Relaxed structures: MgHgO2

In MgHgO2, one Hg atom in 13 was replaced by Ag or Bi. All runs used one cell of 52 atoms, in which the atoms and the lattice relaxed.

Ag substituting for Hg in MgHgO2 (R-3m), 1 in 13, spin-polarized, relaxed in r2SCAN:
{"group": "R-3", "cell": {"a": 11.494, "c": 18.068}, "sites": [["Ag", "3b", 0, 0, 0.5], ["Hg", "18f", 0.0303, 0.5909, 0.1667], ["Hg", "18f", 0.0517, 0.1799, 0.8336], ["Mg", "3a", 0, 0, 0], ["Mg", "18f", 0.0255, 0.5901, 0.6667], ["Mg", "18f", 0.0512, 0.179, 0.3332], ["O", "6c", 0, 0, 0.3906], ["O", "18f", 0.0263, 0.59, 0.0572], ["O", "18f", 0.0266, 0.5897, 0.2763], ["O", "18f", 0.0514, 0.1799, 0.7243], ["O", "18f", 0.0517, 0.1797, 0.943]]}

Ag substituting for Hg in MgHgO2 (R-3m), 1 in 13, spin-polarized, relaxed in PBEsol:
{"group": "R-3", "cell": {"a": 11.493, "c": 18.004}, "sites": [["Ag", "3b", 0, 0, 0.5], ["Hg", "18f", 0.0305, 0.5908, 0.1666], ["Hg", "18f", 0.0518, 0.18, 0.8336], ["Mg", "3a", 0, 0, 0], ["Mg", "18f", 0.0255, 0.5903, 0.6667], ["Mg", "18f", 0.0511, 0.1785, 0.3336], ["O", "6c", 0, 0, 0.3907], ["O", "18f", 0.0259, 0.5898, 0.057], ["O", "18f", 0.0263, 0.5894, 0.2763], ["O", "18f", 0.0515, 0.18, 0.7243], ["O", "18f", 0.0518, 0.1797, 0.943]]}

Bi substituting for Hg in MgHgO2 (R-3m), 1 in 13, spin-polarized, relaxed in r2SCAN:
52
Lattice="6.4467 1.8623 -6.0406 -1.6004 -6.5035 -6.0241 -4.7914 4.6241 -6.0037" pbc="T T T"
Hg -1.464 -0.973 -15.056
Hg 1.647 -0.957 -15.051
Hg 0.055 1.833 -15.05
O -1.562 -0.951 -13.067
O 1.631 -0.936 -13.072
O 0.027 1.84 -13.072
Mg 3.24 -1.858 -12.066
Mg -3.201 -1.908 -12.027
Mg 0.021 -1.865 -12.04
Mg -1.573 0.907 -12.037
Mg 1.634 0.916 -12.047
Mg 0.031 3.685 -12.037
Mg 1.631 6.449 -12.044
O -4.796 -2.834 -10.987
O -1.593 -2.794 -11.014
O 1.651 -2.771 -11.025
O 4.838 -2.802 -11.026
O -3.202 -0.027 -11.03
O 0.026 -0.009 -11.014
O 3.243 0.004 -11.015
O -1.572 2.762 -11.002
O 1.637 2.762 -10.998
O 0.05 5.544 -11.024
Bi 0.348 -5.112 -9.033
Hg -1.638 -2.755 -9.024
Hg 1.743 -2.563 -9.04
Hg -3.207 -0.019 -9.04
Hg -0.012 0.003 -9.039
Hg 3.254 0.04 -9.037
Hg -1.6 2.791 -9.023
Hg 1.632 2.76 -9.016
O -0.082 -5.707 -7.07
O 1.618 -2.77 -7.058
O -3.218 -0.016 -7.057
O -0.015 -0.02 -7.064
O 3.217 0.006 -7.057
O 4.831 2.786 -7.077
O -1.616 -2.787 -7.032
O -4.816 2.738 -7.034
O -1.598 2.761 -7.044
O 1.624 2.76 -7.029
Mg 3.247 1.847 -6.081
Mg -0.03 -3.721 -5.978
Mg 1.592 -0.956 -6.012
Mg -1.607 -0.939 -6.018
Mg -3.209 1.831 -6.01
Mg -0.011 1.825 -6.024
O -0.007 -1.886 -4.983
O 1.503 0.799 -4.969
O -1.606 0.908 -4.993
Hg 0.009 -1.85 -3.005
Hg -1.571 0.92 -3.016

Bi substituting for Hg in MgHgO2 (R-3m), 1 in 13, spin-polarized, relaxed in PBEsol:
52
Lattice="6.4343 1.8644 -6.014 -1.6048 -6.4937 -6.0002 -4.7977 4.6285 -5.9941" pbc="T T T"
Hg -1.485 -0.963 -15.006
Hg 1.623 -0.941 -14.999
Hg 0.029 1.844 -15
O -1.578 -0.943 -13.023
O 1.616 -0.926 -13.025
O 0.011 1.847 -13.028
Mg -3.213 -1.891 -11.985
Mg 0.008 -1.854 -11.998
Mg 3.222 -1.848 -12.021
Mg -1.588 0.918 -11.998
Mg 1.617 0.926 -12.006
Mg 0.015 3.693 -12.001
Mg 1.61 6.457 -12.005
O -4.811 -2.815 -10.957
O -1.607 -2.783 -10.977
O 1.633 -2.76 -10.985
O 4.815 -2.79 -10.98
O -3.214 -0.013 -10.994
O 0.008 0.002 -10.979
O 3.224 0.014 -10.978
O -1.59 2.775 -10.971
O 1.619 2.773 -10.965
O 0.028 5.551 -10.992
Bi 0.35 -5.097 -8.999
Hg -1.646 -2.761 -8.993
Hg 1.73 -2.553 -9.007
Hg -3.213 -0.015 -9.012
Hg -0.024 0.008 -9.009
Hg 3.236 0.042 -9.005
Hg -1.611 2.8 -8.998
Hg 1.621 2.767 -8.99
O -0.085 -5.686 -7.033
O -1.617 -2.784 -7.008
O 1.612 -2.767 -7.029
O -3.22 -0.01 -7.035
O -0.019 -0.016 -7.04
O 3.209 0.007 -7.029
O -4.82 2.746 -7.019
O -1.605 2.769 -7.025
O 1.615 2.765 -7.009
O 4.822 2.787 -7.049
Mg 3.234 1.85 -6.061
Mg -0.035 -3.716 -5.952
Mg 1.585 -0.951 -5.992
Mg -1.612 -0.932 -5.999
Mg -3.215 1.837 -5.996
Mg -0.018 1.833 -6.01
O -0.015 -1.876 -4.966
O 1.501 0.816 -4.961
O -1.611 0.916 -4.98
Hg 0.003 -1.853 -2.994
Hg -1.577 0.921 -3.009
